Relaxed crystal structures

BaGa2GeTe5 (I4/mmm), relaxed in r2SCAN:
{"group": "I4/mmm", "cell": {"a": 7.637, "c": 20.34}, "sites": [["Ba", "4d", 0, 0.5, 0.25], ["Ga", "8i", 0.3413, 0, 0], ["Ge", "4e", 0, 0, 0.1332], ["Te", "4e", 0, 0, 0.2601], ["Te", "16m", 0.2484, 0.2484, 0.0968]]}

BaGa2GeTe5 (C2), relaxed in r2SCAN:
{"group": "C2", "cell": {"a": 12.445, "b": 16.383, "c": 8.561, "beta": 134.43}, "sites": [["Ba", "2a", 0, 0, 0], ["Ba", "2a", 0, 0.4601, 0], ["Ga", "2b", 0, -0.0073, 0.5], ["Ga", "2b", 0, 0.4983, 0.5], ["Ga", "4c", 0.2442, 0.1831, 0.1332], ["Ge", "4c", 0.3883, 0.2988, 0.1255], ["Te", "4c", 0.2079, 0.0746, 0.8622], ["Te", "4c", 0.3242, 0.0995, 0.4696], ["Te", "4c", 0.1297, 0.368, 0.7726], ["Te", "4c", 0.3654, 0.386, 0.5491], ["Te", "2a", 0, 0.2501, 0], ["Te", "2a", 0, 0.7188, 0]]}

BaGa2GeTe5 (Pm), relaxed in r2SCAN:
{"group": "Pm", "cell": {"a": 8.929, "b": 4.133, "c": 10.746, "beta": 121.68}, "sites": [["Ba", "1a", 0.627, 0, 0.438], ["Ga", "1a", -0.0363, 0, 0.8392], ["Ga", "1a", 0.1566, 0, 0.2714], ["Ge", "1a", 0.8291, 0, 0.1308], ["Te", "1a", 0.2588, 0, 0.0864], ["Te", "1a", 0.6824, 0, 0.8505], ["Te", "1b", -0.0241, 0.5, 0.6842], ["Te", "1b", 0.2977, 0.5, 0.4559], ["Te", "1b", 0.6588, 0.5, 0.1646]]}

BaGa2GeTe5 (P21), relaxed in r2SCAN:
{"group": "P2_1", "cell": {"a": 8.487, "b": 8.782, "c": 17.074, "beta": 98.91}, "sites": [["Ba", "2a", 0.1536, 0, 0.2085], ["Ba", "2a", 0.2787, 0.9971, 0.5995], ["Ga", "2a", 0.1488, 0.4899, 0.1999], ["Ga", "2a", 0.2246, 0.4969, 0.4006], ["Ga", "2a", 0.2839, 0.4909, 0.6013], ["Ga", "2a", 0.3438, 0.5038, 0.8039], ["Ge", "2a", 0.0096, 0.5102, 0.9928], ["Ge", "2a", 0.4668, 0.4645, 0.018], ["Te", "2a", 0.0241, 0.663, 0.3016], ["Te", "2a", 0.0662, 0.8303, 0.8885], ["Te", "2a", 0.0847, 0.3294, 0.4992], ["Te", "2a", 0.1483, 0.6626, 0.6987], ["Te", "2a", 0.2228, 0.3308, 0.9109], ["Te", "2a", 0.2516, 0.6613, 0.088], ["Te", "2a", 0.36, 0.3356, 0.2982], ["Te", "2a", 0.4227, 0.6588, 0.5031], ["Te", "2a", 0.4377, 0.1484, 0.1021], ["Te", "2a", 0.4728, 0.3243, 0.7053]]}

BaGa2GeTe5 (P-1), relaxed in r2SCAN:
{"group": "P-1", "cell": {"a": 6.782, "b": 8.589, "c": 22.857, "alpha": 94.23, "beta": 94.44, "gamma": 90.07}, "sites": [["Ba", "2i", 0.0163, 0.269, 0.0945], ["Ba", "2i", 0.1004, 0.7998, 0.2866], ["Ga", "2i", 0.0258, 0.7685, 0.0946], ["Ga", "2i", 0.5269, 0.7696, 0.0946], ["Ga", "2i", 0.0814, 0.3151, 0.2879], ["Ga", "2i", 0.5604, 0.3152, 0.2824], ["Ge", "2i", 0.2655, 0.7637, 0.4739], ["Ge", "2i", 0.751, 1.0254, 0.442], ["Te", "2i", 0.2601, 0.9253, 0.0321], ["Te", "2i", 0.7582, 0.5903, 0.0309], ["Te", "2i", 0.2935, 0.6118, 0.1568], ["Te", "2i", 0.7937, 0.9445, 0.159], ["Te", "2i", 0.2981, 0.1328, 0.22], ["Te", "2i", 0.8112, 0.4658, 0.2243], ["Te", "2i", 0.3459, 0.4787, 0.3542], ["Te", "2i", 0.8242, 0.132, 0.3344], ["Te", "2i", 0.3652, 1.0069, 0.4131], ["Te", "2i", 0.8839, 0.7391, 0.4263]]}

BaGa2GeTe5 (P-1), relaxed in r2SCAN:
{"group": "P-1", "cell": {"a": 6.88, "b": 8.571, "c": 42.356, "alpha": 89.99, "beta": 86.84, "gamma": 89.7}, "sites": [["Ba", "2i", 0.9828, 0.25, 0.0508], ["Ba", "2i", 0.9485, 0.7501, 0.1518], ["Ba", "2i", 0.9141, 0.2502, 0.2541], ["Ba", "2i", 0.8801, 0.7505, 0.3516], ["Ga", "2i", 0.9828, 0.75, 0.0506], ["Ga", "2i", 0.4828, 0.75, 0.0507], ["Ga", "2i", 0.9485, 0.2501, 0.1521], ["Ga", "2i", 0.4485, 0.2501, 0.1521], ["Ga", "2i", 0.9142, 0.7502, 0.253], ["Ga", "2i", 0.4143, 0.7501, 0.2528], ["Ga", "2i", 0.8786, 0.2496, 0.358], ["Ga", "2i", 0.3789, 0.2507, 0.3572], ["Ge", "2i", 0.4274, 0.8372, 0.455], ["Ge", "2i", 0.9244, 0.6632, 0.4544], ["Ge", "2i", 0.437, 0.3835, 0.4597], ["Ge", "2i", 0.9332, 0.1118, 0.459], ["Te", "2i", 0.2437, 0.9161, 0.0169], ["Te", "2i", 0.7449, 0.5839, 0.0169], ["Te", "2i", 0.2222, 0.5834, 0.0843], ["Te", "2i", 0.7206, 0.9166, 0.0843], ["Te", "2i", 0.2108, 0.0836, 0.1184], ["Te", "2i", 0.7091, 0.4166, 0.1184], ["Te", "2i", 0.1862, 0.4159, 0.1859], ["Te", "2i", 0.6879, 0.0843, 0.1859], ["Te", "2i", 0.1745, 0.9173, 0.2194], ["Te", "2i", 0.6768, 0.5829, 0.2195], ["Te", "2i", 0.1555, 0.5827, 0.2864], ["Te", "2i", 0.6502, 0.9179, 0.2864], ["Te", "2i", 0.1402, 0.0886, 0.3226], ["Te", "2i", 0.642, 0.4118, 0.3226], ["Te", "2i", 0.1166, 0.4143, 0.3915], ["Te", "2i", 0.6169, 0.0851, 0.3913], ["Te", "2i", 0.1123, 0.8929, 0.418], ["Te", "2i", 0.6044, 0.6076, 0.418], ["Te", "2i", 0.7365, 0.3847, 0.5016], ["Te", "2i", 0.2356, 0.1167, 0.5008]]}

BaGa2GeTe5 (Pc), relaxed in r2SCAN:
{"group": "Pc", "cell": {"a": 33.509, "b": 8.636, "c": 8.681, "beta": 97.47}, "sites": [["Ba", "2a", 0.0512, 0.7504, 0.026], ["Ba", "2a", 0.2508, 0.7498, 0.1276], ["Ba", "2a", 0.454, 0.75, 0.2298], ["Ba", "2a", 0.6574, 0.755, 0.3324], ["Ga", "2a", 0.0439, 0.2459, 0.0261], ["Ga", "2a", 0.1492, 0.2488, 0.0768], ["Ga", "2a", 0.2509, 0.25, 0.1278], ["Ga", "2a", 0.3525, 0.2499, 0.1788], ["Ga", "2a", 0.4543, 0.2498, 0.23], ["Ga", "2a", 0.5559, 0.251, 0.282], ["Ga", "2a", 0.6578, 0.2527, 0.3332], ["Ga", "2a", 0.7591, 0.2729, 0.3825], ["Ge", "2a", 0.8107, 0.7254, 0.4514], ["Ge", "2a", 0.8548, 0.1659, 0.5212], ["Ge", "2a", 0.9209, 0.019, 0.7633], ["Ge", "2a", 0.9211, 0.444, 0.1815], ["Te", "2a", 0.0022, 0.4318, 0.1847], ["Te", "2a", 0.002, 0.0689, 0.8168], ["Te", "2a", 0.0983, 0.0852, 0.215], ["Te", "2a", 0.0974, 0.4106, 0.8897], ["Te", "2a", 0.2002, 0.4164, 0.2683], ["Te", "2a", 0.2004, 0.0833, 0.9357], ["Te", "2a", 0.302, 0.0836, 0.3196], ["Te", "2a", 0.302, 0.4164, 0.9873], ["Te", "2a", 0.4036, 0.4163, 0.3706], ["Te", "2a", 0.4036, 0.0836, 0.0383], ["Te", "2a", 0.5054, 0.0834, 0.4218], ["Te", "2a", 0.5054, 0.4164, 0.0895], ["Te", "2a", 0.6067, 0.4171, 0.4742], ["Te", "2a", 0.6073, 0.0849, 0.1419], ["Te", "2a", 0.7106, 0.0922, 0.5226], ["Te", "2a", 0.707, 0.4268, 0.1894], ["Te", "2a", 0.8112, 0.4305, 0.5862], ["Te", "2a", 0.8088, 0.1061, 0.2364], ["Te", "2a", 0.8918, 0.7453, 0.4391], ["Te", "2a", 0.9262, 0.2493, 0.439]]}

BaGa2GeTe5 (P-1), relaxed in r2SCAN:
{"group": "P-1", "cell": {"a": 6.833, "b": 8.327, "c": 45.533, "alpha": 90.21, "beta": 86.77, "gamma": 89.58}, "sites": [["Ba", "2i", 0.982, 0.2511, 0.048], ["Ba", "2i", 0.9462, 0.7532, 0.1432], ["Ba", "2i", 0.91, 0.2554, 0.2396], ["Ba", "2i", 0.8752, 0.7578, 0.3323], ["Ga", "2i", 0.9821, 0.7511, 0.0477], ["Ga", "2i", 0.482, 0.7511, 0.0478], ["Ga", "2i", 0.946, 0.2532, 0.1436], ["Ga", "2i", 0.4461, 0.2532, 0.1435], ["Ga", "2i", 0.9103, 0.7554, 0.2387], ["Ga", "2i", 0.4103, 0.7554, 0.2388], ["Ga", "2i", 0.8737, 0.2573, 0.3362], ["Ga", "2i", 0.374, 0.258, 0.3356], ["Ge", "2i", 0.0885, 0.8752, 0.4794], ["Ge", "2i", 0.0865, 0.3728, 0.4787], ["Ge", "2i", 0.5883, 0.6217, 0.4794], ["Ge", "2i", 0.5862, 0.1249, 0.4786], ["Te", "2i", 0.2441, 0.9187, 0.0158], ["Te", "2i", 0.744, 0.582, 0.0158], ["Te", "2i", 0.2221, 0.5826, 0.0796], ["Te", "2i", 0.7181, 0.9209, 0.0796], ["Te", "2i", 0.2101, 0.0835, 0.1117], ["Te", "2i", 0.706, 0.4214, 0.1117], ["Te", "2i", 0.1838, 0.4222, 0.1756], ["Te", "2i", 0.6842, 0.0857, 0.1756], ["Te", "2i", 0.1722, 0.9237, 0.207], ["Te", "2i", 0.6723, 0.5857, 0.207], ["Te", "2i", 0.1511, 0.5868, 0.2707], ["Te", "2i", 0.6455, 0.9255, 0.2707], ["Te", "2i", 0.1369, 0.0874, 0.3035], ["Te", "2i", 0.6355, 0.4266, 0.3035], ["Te", "2i", 0.1112, 0.4269, 0.3673], ["Te", "2i", 0.6118, 0.0894, 0.3673], ["Te", "2i", 0.7641, 0.8709, 0.4471], ["Te", "2i", 0.2641, 0.6244, 0.4472], ["Te", "2i", 0.7616, 0.3738, 0.4464], ["Te", "2i", 0.2613, 0.1222, 0.4464]]}

BaGa2GeTe5 (Pc), relaxed in r2SCAN:
{"group": "Pn", "cell": {"a": 8.764, "b": 10.437, "c": 6.975, "beta": 94.88}, "sites": [["Ba", "2a", 0.57, 0.4072, 0.85], ["Ga", "2a", 0.0671, 0.2154, -0.0942], ["Ga", "2a", 0.8024, 0.1341, 0.3859], ["Ge", "2a", 0.4142, 0.4191, 0.3369], ["Te", "2a", 0.0416, 0.2519, 0.2758], ["Te", "2a", 0.7957, 0.1516, 0.7599], ["Te", "2a", 0.301, 0.1042, 0.7697], ["Te", "2a", 0.1704, 0.4519, 0.83], ["Te", "2a", 0.5054, 0.1941, 0.2689]]}

BaGa2GeTe5 (P-1), relaxed in r2SCAN:
{"group": "P-1", "cell": {"a": 6.802, "b": 8.777, "c": 43.642, "alpha": 96.51, "beta": 88.88, "gamma": 89.95}, "sites": [["Ba", "2i", 0.9941, 0.2777, 0.0491], ["Ba", "2i", 0.9802, 0.8331, 0.1473], ["Ba", "2i", 0.9733, 0.3882, 0.2457], ["Ba", "2i", 0.9396, 0.9494, 0.3439], ["Ga", "2i", 0.9937, 0.7777, 0.0491], ["Ga", "2i", 0.4937, 0.7777, 0.0491], ["Ga", "2i", 0.9815, 0.3332, 0.1474], ["Ga", "2i", 0.4816, 0.3331, 0.1474], ["Ga", "2i", 0.9681, 0.8884, 0.2455], ["Ga", "2i", 0.4677, 0.8876, 0.2456], ["Ga", "2i", 0.957, 0.4461, 0.3446], ["Ga", "2i", 0.4734, 0.4326, 0.3437], ["Ge", "2i", 0.0718, 0.7119, 0.4338], ["Ge", "2i", 0.5717, 0.9293, 0.4601], ["Ge", "2i", 0.071, 0.1237, 0.4887], ["Ge", "2i", 0.5788, 0.3238, 0.5212], ["Te", "2i", 0.2477, 0.9244, 0.0164], ["Te", "2i", 0.748, 0.594, 0.0164], ["Te", "2i", 0.2396, 0.6311, 0.0819], ["Te", "2i", 0.7395, 0.9617, 0.0819], ["Te", "2i", 0.2357, 0.1494, 0.1147], ["Te", "2i", 0.7354, 0.4798, 0.1147], ["Te", "2i", 0.2272, 0.5173, 0.1802], ["Te", "2i", 0.7277, 0.187, 0.1803], ["Te", "2i", 0.2227, 1.0347, 0.2128], ["Te", "2i", 0.7226, 0.7039, 0.213], ["Te", "2i", 0.2128, 0.7443, 0.2789], ["Te", "2i", 0.7135, 1.0732, 0.278], ["Te", "2i", 0.212, 0.2588, 0.3124], ["Te", "2i", 0.7137, 0.5897, 0.3106], ["Te", "2i", 0.2153, 0.6391, 0.3725], ["Te", "2i", 0.713, 0.3025, 0.3784], ["Te", "2i", 0.7271, 0.7902, 0.408], ["Te", "2i", 0.2304, 1.0056, 0.4336], ["Te", "2i", 0.7336, 0.2146, 0.465], ["Te", "2i", 0.2347, 0.4043, 0.4992]]}

BaGa2GeTe5 (P-1), relaxed in r2SCAN+rVV10:
{"group": "P-1", "cell": {"a": 6.791, "b": 8.257, "c": 44.319, "alpha": 90.24, "beta": 86.75, "gamma": 89.72}, "sites": [["Ba", "2i", 0.982, 0.2511, 0.0485], ["Ba", "2i", 0.9462, 0.7534, 0.145], ["Ba", "2i", 0.9103, 0.2557, 0.2422], ["Ba", "2i", 0.8748, 0.7586, 0.3377], ["Ga", "2i", 0.9821, 0.7511, 0.0483], ["Ga", "2i", 0.4821, 0.7511, 0.0484], ["Ga", "2i", 0.9461, 0.2534, 0.1453], ["Ga", "2i", 0.4462, 0.2534, 0.1452], ["Ga", "2i", 0.9104, 0.7557, 0.2417], ["Ga", "2i", 0.4103, 0.7557, 0.2419], ["Ga", "2i", 0.8741, 0.2571, 0.3391], ["Ga", "2i", 0.3744, 0.2588, 0.3386], ["Ge", "2i", 0.0895, 0.8766, 0.4796], ["Ge", "2i", 0.0865, 0.3738, 0.4785], ["Ge", "2i", 0.5896, 0.6219, 0.4797], ["Ge", "2i", 0.586, 0.1255, 0.4782], ["Te", "2i", 0.246, 0.9208, 0.0155], ["Te", "2i", 0.7425, 0.5799, 0.0155], ["Te", "2i", 0.2229, 0.5809, 0.0811], ["Te", "2i", 0.717, 0.9229, 0.0811], ["Te", "2i", 0.2113, 0.0818, 0.1125], ["Te", "2i", 0.7052, 0.4235, 0.1125], ["Te", "2i", 0.1856, 0.4246, 0.1781], ["Te", "2i", 0.6824, 0.0838, 0.1781], ["Te", "2i", 0.1745, 0.9255, 0.2091], ["Te", "2i", 0.6705, 0.5843, 0.2091], ["Te", "2i", 0.1509, 0.5858, 0.2747], ["Te", "2i", 0.6454, 0.9273, 0.2747], ["Te", "2i", 0.1386, 0.0838, 0.3061], ["Te", "2i", 0.6354, 0.431, 0.3061], ["Te", "2i", 0.112, 0.4265, 0.3716], ["Te", "2i", 0.61, 0.0901, 0.3715], ["Te", "2i", 0.7662, 0.8696, 0.4459], ["Te", "2i", 0.2663, 0.6265, 0.4462], ["Te", "2i", 0.7609, 0.3751, 0.4451], ["Te", "2i", 0.2602, 0.1222, 0.4451]]}

BaGa2GeTe5 (P-1), relaxed in r2SCAN+rVV10:
{"group": "P-1", "cell": {"a": 6.837, "b": 8.454, "c": 41.759, "alpha": 89.98, "beta": 86.83, "gamma": 89.65}, "sites": [["Ba", "2i", 0.9828, 0.25, 0.0509], ["Ba", "2i", 0.9485, 0.7499, 0.1521], ["Ba", "2i", 0.9144, 0.25, 0.2544], ["Ba", "2i", 0.88, 0.7502, 0.352], ["Ga", "2i", 0.9829, 0.75, 0.0506], ["Ga", "2i", 0.4828, 0.75, 0.0508], ["Ga", "2i", 0.9485, 0.25, 0.1524], ["Ga", "2i", 0.4486, 0.2499, 0.1523], ["Ga", "2i", 0.9143, 0.7501, 0.2535], ["Ga", "2i", 0.4144, 0.75, 0.2532], ["Ga", "2i", 0.8786, 0.2494, 0.3584], ["Ga", "2i", 0.3789, 0.2504, 0.3581], ["Ge", "2i", 0.4274, 0.8385, 0.455], ["Ge", "2i", 0.9244, 0.6617, 0.4536], ["Ge", "2i", 0.4387, 0.3767, 0.4592], ["Ge", "2i", 0.9355, 0.1189, 0.4582], ["Te", "2i", 0.2452, 0.9184, 0.0164], ["Te", "2i", 0.7437, 0.5816, 0.0164], ["Te", "2i", 0.2236, 0.5809, 0.0849], ["Te", "2i", 0.719, 0.9191, 0.0849], ["Te", "2i", 0.2125, 0.0809, 0.1181], ["Te", "2i", 0.7077, 0.419, 0.1181], ["Te", "2i", 0.1875, 0.4182, 0.1867], ["Te", "2i", 0.6865, 0.0818, 0.1867], ["Te", "2i", 0.1759, 0.9193, 0.2193], ["Te", "2i", 0.6758, 0.5805, 0.2194], ["Te", "2i", 0.1574, 0.5797, 0.2874], ["Te", "2i", 0.6482, 0.9206, 0.2873], ["Te", "2i", 0.1429, 0.0867, 0.3225], ["Te", "2i", 0.6398, 0.4132, 0.3225], ["Te", "2i", 0.1155, 0.4144, 0.3931], ["Te", "2i", 0.6174, 0.084, 0.3928], ["Te", "2i", 0.1143, 0.8962, 0.4171], ["Te", "2i", 0.6008, 0.6049, 0.417], ["Te", "2i", 0.7388, 0.3878, 0.5018], ["Te", "2i", 0.2364, 0.1139, 0.5013]]}

BaGa2GeTe5 (I-4), relaxed in r2SCAN:
{"group": "I-4", "cell": {"a": 20.339, "c": 6.788}, "sites": [["Ba", "8g", 0.1039, 0.2258, 0.0023], ["Ga", "8g", 0.3134, 0.0994, 0.016], ["Ga", "8g", 0.305, 0.094, 0.4995], ["Ge", "8g", 0.0773, 0.0525, 0.8081], ["Te", "8g", 0.0812, 0.0699, 0.2131], ["Te", "8g", 0.2183, 0.0609, 0.7736], ["Te", "8g", 0.4008, 0.125, 0.7448], ["Te", "8g", 0.2678, 0.1911, 0.2577], ["Te", "8g", 0.34, 0.002, 0.2542]]}

BaGa2GeTe5 (Ima2), relaxed in r2SCAN:
{"group": "Ima2", "cell": {"a": 14.906, "b": 9.37, "c": 8.865}, "sites": [["Ba", "4a", 0, 0, 0], ["Ga", "4a", 0, 0, 0.4805], ["Ga", "4b", 0.25, 0.19, 0.5056], ["Ge", "4b", 0.25, 0.0064, 0.294], ["Te", "4b", 0.25, 0.0285, 0.9959], ["Te", "8c", 0.0974, 0.1629, 0.6549], ["Te", "8c", 0.1089, 0.6609, 0.8195]]}

BaGa2GeTe5 (Ima2), relaxed in r2SCAN+rVV10:
{"group": "Ima2", "cell": {"a": 14.886, "b": 9.159, "c": 8.757}, "sites": [["Ba", "4a", 0, 0, 0], ["Ga", "4a", 0, 0, 0.4806], ["Ga", "4b", 0.25, 0.1907, 0.5041], ["Ge", "4b", 0.25, 0.0023, 0.2931], ["Te", "4b", 0.25, 0.0226, 0.9923], ["Te", "8c", 0.0988, 0.1632, 0.658], ["Te", "8c", 0.1082, 0.6668, 0.8193]]}
